Relaxed surfaces of MgNi4As2 (P42/mnm)

Miller indices refer to the conventional cell with roughly a = 7.0 Å, c = 3.7 Å. A slab's termination, or an adsorbate's site, needn't be the most stable one. Unless it was free, the lattice is the bulk crystal's, which may come from another functional.

A (111) slab (32 As, 16 Mg and 64 Ni atoms), relaxed in r2SCAN:
112
Lattice="8.0211 0 0 -3.3117 15.6967 0 0 0 26.143" pbc="T T F"
As 2.446 10.877 7.101
As 4.396 3.12 7.192
Mg 7.57 0.49 7.753
Ni 5.166 5.046 8.145
Ni 0.758 9.775 8.149
Ni 4.991 1.124 8.156
Ni 4.451 10.699 8.227
Ni 3.215 12.703 8.245
Ni 2.73 1.972 8.261
Ni 6.449 3.003 8.309
As -0.335 6.764 8.318
Ni 2.934 8.911 8.335
As -1.371 10.336 8.54
As -1.766 14.458 8.463
As 2.193 14.657 8.523
As 0.651 2.755 8.588
As 3.961 6.927 8.589
Mg 2.545 4.637 8.824
Mg 0.539 12.395 8.761
Ni 1.656 7.122 9.449
Ni -2.28 12.368 9.378
Ni 0.167 15.375 9.406
Ni -0.25 4.758 9.456
Ni 4.285 14.368 9.815
Ni 1.257 0.697 9.86
Ni 5.979 6.484 9.902
Ni -0.433 8.519 9.868
Ni 5.196 4.046 10.322
Mg 4.645 9.195 10.263
Ni 1.756 9.831 10.318
Mg 6.238 1.427 10.379
Ni 3.43 11.806 10.396
Ni 3.554 2.007 10.459
Ni -0.641 10.828 10.817
Ni 2.014 14.035 10.821
Ni 1.116 2.961 10.906
Ni 3.703 6.211 10.881
Mg -1.087 13.859 11.331
As 1.32 11.897 11.407
As 3.114 4.045 11.472
As 7.077 3.83 11.585
As 2.405 8.032 11.551
As 5.364 11.646 11.605
As 4.091 0.121 11.661
Mg 0.696 5.958 11.665
As -1.593 7.787 11.747
As -3.245 15.648 11.729
Ni 4.088 13.485 12.228
Ni 2.041 1.026 12.304
Ni 5.762 5.638 12.329
Ni 0.361 8.913 12.295
Ni 4.351 7.791 12.819
Ni -2.014 9.805 12.834
Ni -0.331 1.962 12.851
Ni 2.743 15.613 12.872
Mg 3.004 10.532 13.018
Mg 4.759 2.689 13.125
Ni 1.756 3.415 13.309
Ni 3.412 5.43 13.324
Ni 0.073 11.258 13.292
Ni 1.708 13.304 13.271
Ni -0.619 4.307 13.848
Ni 2.001 7.582 13.814
Ni -2.299 12.194 13.839
Ni 0.363 15.432 13.915
As 1.335 5.433 14.396
As -0.324 13.269 14.414
As 2.399 1.574 14.538
Mg -0.954 7.262 14.478
As 3.672 13.1 14.482
As 5.358 5.188 14.592
As 0.686 9.39 14.558
As 6.443 1.323 14.736
As 4.649 9.175 14.671
Mg -2.482 15.058 14.812
Ni -1.375 10.259 15.237
Ni 0.383 2.392 15.326
Ni 4.06 7.009 15.262
Ni 2.437 14.882 15.322
Ni 4.333 1.414 15.747
Ni 4.209 11.213 15.684
Ni 6.007 3.39 15.825
Ni 2.567 9.174 15.821
Mg 1.525 11.793 15.764
Mg 3.118 4.025 15.88
Ni 1.784 6.737 16.241
Ni 0.175 4.701 16.275
Ni -1.515 12.523 16.283
Ni 0.166 14.549 16.328
Ni 6.107 6.098 16.694
Ni -0.008 8.462 16.687
Ni 4.284 13.542 16.737
Ni 2.022 0.853 16.765
Mg 5.218 8.583 17.319
Mg 7.224 0.825 17.382
As 1.113 2.884 17.603
As 3.802 6.293 17.554
As -0.909 10.465 17.555
As 2.258 14.26 17.62
As -1.804 14.459 17.68
Ni 4.829 4.309 17.808
As 0.077 6.456 17.825
Ni 1.314 10.217 17.834
Ni 4.548 0.517 17.898
Ni 3.312 2.521 17.916
Ni 5.033 11.249 17.882
Ni 7.005 3.445 17.994
Ni 2.597 8.174 17.998
Ni 2.772 12.096 17.987
Mg 0.193 12.731 18.39
As 5.318 2.343 19.042
As 3.367 10.1 18.951

A (111) slab (16 As, 8 Mg and 32 Ni atoms), relaxed in r2SCAN with the first 21 atoms held:
56
Lattice="8.0211 0 0 1.6558 7.8484 0 0 0 25.886" pbc="T T F"
Ni 5.314 1.623 10.874
Ni 2.685 4.864 10.874
As 4.625 3.751 11.456
Mg 2.355 1.91 11.594
As 8.636 4.055 11.594
As 5.751 7.613 11.594
As 0.084 0.068 11.732
Ni 7.417 2.197 12.313
Ni 3.681 6.804 12.313
Ni 6.035 0.058 12.814
Ni 1.303 5.893 12.814
Mg 6.365 5.162 13.071
Ni 5.039 2.418 13.328
Ni 3.406 4.432 13.328
Ni 3.658 0.28 13.83
Ni 1.029 3.521 13.83
As 2.969 2.408 14.411
Mg 0.699 0.567 14.549
As 6.98 2.712 14.549
As 4.095 6.27 14.549
As 8.105 6.574 14.687
Mg 9.274 7.521 7.527
Ni 8.24 5.123 7.934
Ni 6.714 7.005 7.934
Ni 7.114 2.887 8.108
Ni 4.293 6.364 8.108
As 5.997 4.864 8.19
As 1.533 1.244 8.379
As 5.666 1.193 8.582
As 2.337 5.298 8.582
Mg 3.806 3.087 8.9
Ni 3.524 0.463 9.401
Ni 1.181 3.352 9.401
Ni 7.683 1.389 9.894
Ni 2.946 7.231 9.894
Mg 7.911 6.416 10.196
Ni 6.707 3.792 10.355
Ni 5.095 5.779 10.355
Ni 5.761 0.859 15.284
Ni 2.029 5.459 15.284
Ni 7.621 4.524 15.773
Ni 6 6.523 15.773
Mg 4.746 3.849 15.919
Ni 3.51 1.146 16.278
Ni 1.846 3.198 16.278
Ni 7.648 2.065 16.688
Ni 3.6 7.057 16.688
Mg 8.827 7.159 17.333
As 1.577 1.279 17.566
As 5.495 1.618 17.596
As 2.718 5.043 17.596
Ni 6.38 3.675 17.907
Ni 8.589 4.519 17.92
Ni 4.913 5.484 17.907
Ni 6.195 7.471 17.92
As 6.957 5.642 19.038

A (101) slab (16 As, 8 Mg and 32 Ni atoms), relaxed in r2SCAN:
56
Lattice="7.1454 0 0 0 8.0211 0 0 0 27.3061" pbc="T T F"
Mg 3.609 6.022 7.721
As 1.973 3.938 7.775
As 1.675 7.895 8.009
Ni 3.831 0.533 8.287
Ni 6.925 3.279 8.442
Ni 4.306 3.036 8.464
Ni 5.812 7.072 8.779
Ni 0.986 5.8 8.965
Ni 2.028 2.035 9.056
As 5.776 1.355 9.215
As 5.485 4.89 9.326
Ni 2.982 4.364 9.917
Ni 0.537 0.187 9.964
Mg 3.749 7.403 10.52
Ni 4.123 2.189 10.828
Mg 0.128 3.451 10.862
Ni 6.626 6.201 11.011
As 1.968 1.531 11.313
As 1.706 5.64 11.267
Ni 5.972 0.642 11.696
Ni 4.763 4.61 11.658
Ni 2.444 3.625 12.306
Ni 1.216 7.64 12.329
As 5.473 2.664 12.738
As 5.228 6.711 12.741
Ni 0.567 2.005 13.132
Ni 3.056 5.995 13.134
Mg 3.59 0.904 13.628
Mg 0.017 5.021 13.679
Ni 4.14 3.919 14.174
Ni 6.628 7.951 14.172
As 1.9 3.26 14.568
As 1.655 7.235 14.565
Ni 6.016 2.299 15
Ni 4.789 6.306 14.977
Ni 1.19 1.314 15.649
Ni 2.4 5.283 15.61
As 5.279 0.285 16.039
As 5.54 4.393 15.993
Ni 3.053 7.745 16.295
Mg 3.7 2.473 16.445
Ni 0.551 3.735 16.478
Mg 0.177 6.542 16.786
Ni 4.11 5.738 17.342
Ni 6.554 1.561 17.39
As 1.912 1.035 17.98
As 2.203 4.57 18.091
Ni 5.601 3.889 18.25
Ni 4.558 0.125 18.341
Ni 2.239 6.873 18.527
Ni 0.733 2.888 18.843
Ni 3.353 2.646 18.864
Ni 0.259 5.392 19.019
As 5.248 6.051 19.297
As 5.546 1.987 19.531
Mg 0.037 7.924 19.585

A (211) slab (20 As, 10 Mg and 40 Ni atoms), relaxed in r2SCAN:
70
Lattice="8.0211 0 0 -3.3117 9.6549 0 0 0 25.4768" pbc="T T F"
As 4.127 1.658 7.183
As 0.061 1.429 7.26
Ni 1.925 9.322 7.408
Ni 2.062 2.476 7.826
Ni 3.244 7.098 7.859
Mg 4.362 4.55 7.978
As 1.025 7.35 8.065
Mg -1.006 9.442 8.095
Ni -0.14 3.526 8.17
Ni 1.7 5.135 8.167
Ni -0.71 5.916 8.329
As 5.394 7.191 8.43
Ni 6.084 1.693 8.487
Ni 4.225 9.283 8.619
Ni 3.777 1.743 9.579
As 2.401 3.689 9.744
As 6.314 3.573 9.811
Ni 1.764 9.107 9.771
Mg 0.554 1.737 10.225
Ni 0.293 4.706 10.288
Ni 5.94 5.818 10.318
Mg 2.929 6.577 10.33
Ni 0.091 7.279 10.322
Ni -2.261 8.316 10.529
As -0.305 9.554 10.777
Ni 4.348 3.841 10.976
As 3.701 9.305 10.96
Ni 5.789 1.648 11.058
Ni 1.987 3.94 11.997
Ni 3.38 1.761 12.137
As 0.77 5.965 12.141
As 4.776 5.738 12.296
Ni -1.285 6.956 12.53
Mg -0.957 3.906 12.738
Ni 4.37 7.981 12.745
Mg 1.398 8.733 12.738
Ni -1.574 9.486 12.731
Ni 7.392 0.856 12.947
As 1.332 2.074 13.181
As 5.337 1.847 13.336
Ni 2.727 6.051 13.34
Ni 4.12 3.872 13.48
Ni 0.318 6.164 14.419
Ni 1.76 3.971 14.501
As -0.906 8.162 14.517
As 3.1 7.913 14.7
Ni -2.964 9.15 14.948
Mg 3.178 1.235 15.147
Ni 6.017 0.533 15.155
Ni 0.168 1.994 15.159
Ni 5.814 3.106 15.188
Mg 5.553 6.074 15.252
As 3.706 4.123 15.733
As -0.207 4.239 15.666
Ni 1.031 8.36 15.705
Ni 2.33 6.069 15.898
Ni -1.429 8.184 16.858
As 0.713 0.621 17.047
Ni 0.023 6.119 16.99
Ni 6.817 1.895 17.148
Ni 4.407 2.677 17.31
Ni 6.247 4.285 17.306
As 5.082 0.461 17.411
Mg 3.801 8.025 17.382
Mg 1.745 3.262 17.499
Ni 2.863 0.714 17.618
Ni 4.046 5.336 17.65
Ni 0.871 8.145 18.069
As -1.975 6.382 18.217
As 1.98 6.153 18.293

A (110) slab (12 As, 6 Mg and 24 Ni atoms), relaxed in r2SCAN with the first 14 atoms held:
42
Lattice="3.6444 0 0 0 10.1051 0 0 0 28.1815" pbc="T T F"
Ni 0 2.966 12.213
Ni 0 7.14 12.213
Ni 1.822 1.296 13.003
Ni 1.822 8.809 13.003
As 0 5.053 13.207
As 0 0 13.679
Ni 1.822 3.756 13.882
Ni 1.822 6.349 13.882
Ni 0 2.087 14.673
Ni 0 8.018 14.673
Mg 1.822 0 15.969
As 1.822 2.762 15.969
Mg 0 5.053 15.969
As 1.822 7.343 15.969
Ni 0 2.253 7.49
Ni 0 7.852 7.49
As 0 0 7.897
As 0 5.053 7.972
Ni 1.822 3.737 8.187
Ni 1.822 6.368 8.187
Ni 1.822 1.263 8.821
Ni 1.822 8.842 8.821
Ni 0 3.117 9.704
Ni 0 6.988 9.704
Mg 1.822 5.053 10.714
Mg 0 0 10.773
As 1.822 2.293 10.91
As 1.822 7.812 10.91
Ni 0 2.09 17.255
Ni 0 8.015 17.255
Ni 1.822 3.719 18.104
Ni 1.822 6.386 18.104
As 0 0 18.217
As 0 5.053 18.719
Ni 1.822 1.322 18.974
Ni 1.822 8.783 18.974
Ni 0 2.92 19.778
Ni 0 7.186 19.778
Mg 1.822 5.053 20.757
Mg 0 0 20.863
As 1.822 2.324 21.152
As 1.822 7.781 21.152

A (301) slab (24 As, 12 Mg and 48 Ni atoms), relaxed in r2SCAN:
84
Lattice="7.1454 0 0 0 13.0611 0 0 0 26.3001" pbc="T T F"
As 2.202 5.182 7.666
As 1.371 11.712 7.666
Mg 6.387 2.441 7.937
Mg 4.332 8.971 7.937
Ni 2.73 0.407 8.254
Ni 0.842 6.937 8.254
As 5.04 0.215 8.398
As 5.678 6.746 8.398
Ni 4.53 4.728 8.629
Ni 6.188 11.259 8.629
Ni 0.001 4.692 8.751
Ni 3.571 11.223 8.751
Ni 0.337 0.232 9.069
Ni 3.236 6.763 9.069
Ni 4.033 2.26 9.358
Ni 6.685 8.791 9.358
As 1.696 2.004 9.544
As 1.876 8.535 9.544
Ni 2.351 4.193 9.717
Ni 1.222 10.724 9.717
As 5.65 3.665 10.327
As 5.068 10.195 10.327
Mg 0.088 6.416 10.617
Mg 3.485 12.947 10.617
Ni 5.923 1.295 10.662
Ni 4.795 7.826 10.662
Ni 4.149 5.39 11.097
Ni 6.569 11.921 11.097
Ni 0.594 3.212 11.253
Ni 2.978 9.742 11.253
Ni 1.135 0.785 11.578
Ni 2.438 7.315 11.578
As 2.01 5.003 11.882
As 1.563 11.534 11.882
Mg 3.655 2.684 12.032
Mg 7.063 9.215 12.032
As 5.268 0.153 12.603
Ni 5.979 4.433 12.592
As 5.45 6.684 12.603
Ni 4.739 10.964 12.592
Ni 6.567 1.984 13.107
Ni 4.151 8.515 13.107
Ni 0.578 6.309 13.193
Ni 2.994 12.84 13.193
As 1.695 1.61 13.697
Ni 1.166 3.86 13.708
As 1.877 8.14 13.697
Ni 2.407 10.391 13.708
Mg 3.49 5.61 14.268
Mg 0.082 12.14 14.268
As 5.135 3.291 14.418
As 5.583 9.821 14.418
Ni 4.708 0.978 14.722
Ni 6.01 7.509 14.722
Ni 6.551 5.082 15.048
Ni 4.167 11.613 15.048
Ni 2.997 2.903 15.203
Ni 0.576 9.434 15.203
Ni 2.35 0.468 15.638
Ni 1.223 6.999 15.638
Mg 7.058 1.877 15.683
Mg 3.66 8.408 15.683
As 1.495 4.629 15.973
As 2.077 11.159 15.973
Ni 4.794 4.1 16.583
Ni 5.924 10.631 16.583
As 5.449 6.29 16.757
As 5.269 12.82 16.757
Ni 3.113 6.033 16.942
Ni 0.46 12.564 16.942
Ni 3.91 1.531 17.231
Ni 6.808 8.061 17.231
Ni 7.144 3.602 17.549
Ni 3.574 10.132 17.549
Ni 2.615 3.566 17.671
Ni 0.958 10.096 17.671
As 1.467 1.548 17.902
As 2.105 8.078 17.902
Ni 6.303 1.356 18.046
Ni 4.415 7.887 18.046
Mg 0.759 5.853 18.363
Mg 2.814 12.384 18.363
As 4.944 3.112 18.634
As 5.774 9.642 18.634

A (221) slab (20 As, 10 Mg and 40 Ni atoms), relaxed in r2SCAN with the first 26 atoms held:
70
Lattice="10.1051 0 0 5.0526 8.8688 0 0 0 24.5072" pbc="T T F"
Ni 2.966 2.257 10.301
Ni 7.14 2.257 10.301
Mg 5.053 4.493 10.274
As 7.815 4.493 10.274
As 12.395 4.493 10.274
Ni 8.809 8.677 10.635
Ni 11.401 8.677 10.635
As 5.053 1.69 11.118
Mg 10.105 5.99 11.312
As 10.105 1.421 11.506
Ni 8.809 3.304 11.99
Ni 11.401 3.304 11.99
Ni 2.087 0.855 12.323
Ni 8.018 0.855 12.323
Ni 7.14 5.252 12.378
Ni 13.071 5.252 12.378
Mg 5.053 7.488 12.351
As 7.815 7.488 12.351
As 12.395 7.488 12.351
Ni 3.756 2.803 12.712
Ni 6.349 2.803 12.712
As 5.053 4.686 13.195
Mg 5.053 0.117 13.389
As 10.105 4.417 13.583
Ni 8.809 6.299 14.066
Ni 11.401 6.299 14.066
As 5.053 4.523 7.198
Mg 10.105 0.089 7.477
As 2.289 1.555 8.024
As 7.816 1.555 8.024
Ni 3.727 6.194 8.077
Ni 6.378 6.194 8.077
Ni 3.148 3.745 8.247
Ni 6.957 3.745 8.247
Mg 5.053 1.727 8.332
Ni 7.902 8.164 8.356
Ni 12.308 8.164 8.356
Ni 8.803 5.762 8.702
Ni 11.407 5.762 8.702
As 10.105 7.647 8.786
Mg 10.105 3.211 9.02
As 5.053 7.353 9.522
Ni 1.322 0.388 9.912
Ni 8.783 0.388 9.912
Ni 7.135 6.757 10.322
Ni 13.075 6.757 10.322
Ni 7.984 3.902 14.349
Ni 12.226 3.902 14.349
As 2.748 1.636 14.433
As 7.357 1.636 14.433
Ni 7.019 8.206 14.375
Ni 13.192 8.206 14.375
Mg 10.105 1.407 14.516
Ni 3.74 5.744 14.774
Ni 6.365 5.744 14.774
As 5.053 7.441 15.59
Mg 5.053 3.001 15.72
As 10.105 7.365 15.894
Ni 3.757 0.389 15.976
Ni 6.348 0.389 15.976
Mg 10.105 4.437 16.344
Ni 7.902 6.884 16.302
Ni 12.308 6.884 16.302
Ni 1.892 2.478 16.424
Ni 8.213 2.478 16.424
Ni 1.344 0.088 16.583
Ni 8.762 0.088 16.583
As 2.734 4.627 16.594
As 7.371 4.627 16.594
As 10.105 1.71 17.524

A (201) slab (20 As, 10 Mg and 40 Ni atoms), relaxed in r2SCAN:
70
Lattice="7.1454 0 0 0 10.2071 0 0 0 26.666" pbc="T T F"
As 5.608 2.793 7.396
Ni 6.057 0.552 7.494
As 1.696 7.733 7.556
Ni 6.654 8.207 7.551
Mg 6.988 5.511 7.802
Ni 0.543 2.146 8.195
Ni 1.122 9.95 8.187
Ni 4.192 4.263 8.54
Ni 4.751 6.855 8.571
As 4.941 9.178 8.624
As 1.934 3.855 8.726
Mg 3.585 1.53 8.841
Ni 2.367 6.091 9.111
Ni 2.909 8.502 9.378
Ni 6.01 3.041 9.806
Ni 6.612 0.535 9.866
As 5.532 5.327 10.077
Mg 7.112 7.938 10.079
As 1.692 0.061 10.336
Ni 1.275 2.365 10.522
Ni 0.597 4.765 10.556
Ni 4.716 9.451 10.948
Ni 4.115 6.936 11.026
Mg 3.452 3.993 11.284
As 5.198 1.541 11.357
As 1.908 6.46 11.432
Ni 3.047 1.034 11.908
Ni 2.434 8.702 11.876
Ni 6.605 3.174 12.274
Ni 5.993 5.701 12.301
As 5.545 7.987 12.54
Mg 0.002 0.222 12.786
As 1.622 2.643 12.822
Ni 1.22 4.928 13.047
Ni 0.587 7.431 13.116
Ni 4.793 1.883 13.619
Ni 4.159 9.587 13.55
As 5.194 4.168 13.844
Mg 3.575 6.588 13.88
As 1.972 9.03 14.126
Ni 2.42 1.11 14.365
Ni 3.033 3.636 14.392
Ni 6.619 5.777 14.758
Ni 6.006 8.316 14.79
As 5.481 0.35 15.234
As 1.626 5.269 15.309
Mg 7.025 2.817 15.382
Ni 0.542 10.081 15.64
Ni 1.143 7.566 15.718
Ni 4.17 2.046 16.11
Ni 4.847 4.445 16.144
As 5.265 6.749 16.33
As 1.959 1.484 16.589
Mg 3.539 9.079 16.587
Ni 3.039 6.275 16.8
Ni 2.437 3.769 16.86
Ni 6.482 8.516 17.288
Ni 5.94 0.72 17.555
Mg 0.012 5.28 17.825
As 5.507 2.955 17.94
As 1.368 7.839 18.042
Ni 0.619 2.548 18.126
Ni 1.179 10.162 18.095
Ni 4.116 4.664 18.471
Ni 4.695 7.067 18.479
Mg 3.415 1.299 18.864
Ni 3.081 8.81 19.115
As 5.269 9.284 19.11
Ni 2.484 6.258 19.172
As 2.036 4.018 19.27
